Relaxed structures from a DFT study of gaseous GaMe(OtBu); name: (tert-butoxo)(methyl)gallium

They can include metastable forms and fragments. An ion may have rearranged or come apart. Learned potentials proposed many of the starting structures.

The neutral form of GaMe(OtBu) (5 C, 1 Ga, 12 H and 1 O atoms, doublet), relaxed in ωB97X-D3(BJ):
19
pbc="F F F"
Ga -0.984 0.271 -1.804
C -1.223 1.945 -2.86
H -0.747 2.771 -2.309
H -0.755 1.838 -3.85
H -2.293 2.158 -3.002
C 1.099 0.378 1.774
C 0.318 -0.392 0.704
C -0.941 -1.019 1.313
C 1.203 -1.474 0.076
O -0.052 0.561 -0.288
H 0.469 1.171 2.203
H 1.426 -0.291 2.586
H 1.987 0.849 1.326
H -1.594 -0.232 1.723
H -0.689 -1.721 2.124
H -1.504 -1.573 0.544
H 1.552 -2.197 0.832
H 0.643 -2.03 -0.694
H 2.084 -1.013 -0.399

The cation of GaMe(OtBu) (5 C, 1 Ga, 12 H and 1 O atoms, charge +1, singlet), relaxed in ωB97X-D3(BJ):
19
pbc="F F F"
Ga 1.657 -0.594 0.576
C 3.022 -0.658 1.901
H 2.839 0.138 2.638
H 2.999 -1.641 2.396
H 3.998 -0.504 1.417
C -1.823 -0.99 -0.804
C -0.735 0.063 -0.656
C -0.735 1.063 -1.805
C -0.797 0.76 0.704
O 0.557 -0.656 -0.725
H -1.787 -1.718 0.02
H -1.703 -1.529 -1.755
H -2.814 -0.512 -0.8
H -1.691 1.607 -1.832
H -0.606 0.54 -2.763
H 0.078 1.797 -1.693
H -0.755 0.017 1.528
H -1.731 1.322 0.847
H 0.026 1.497 0.806

The anion of GaMe(OtBu) (5 C, 1 Ga, 12 H and 1 O atoms, charge -1, singlet), relaxed in ωB97X-D3(BJ):
19
pbc="F F F"
Ga -1.245 -0.019 -1.913
C -1.194 1.91 -2.672
H -1.558 2.622 -1.906
H -0.145 2.182 -2.9
H -1.797 2.034 -3.591
C 1.125 0.449 1.601
C 0.284 -0.378 0.611
C -0.917 -0.991 1.359
C 1.154 -1.514 0.038
O -0.146 0.481 -0.404
H 0.512 1.269 2.009
H 1.506 -0.164 2.439
H 1.982 0.899 1.072
H -1.55 -0.183 1.762
H -0.598 -1.642 2.194
H -1.527 -1.582 0.657
H 1.54 -2.181 0.831
H 0.563 -2.11 -0.674
H 2.009 -1.083 -0.509
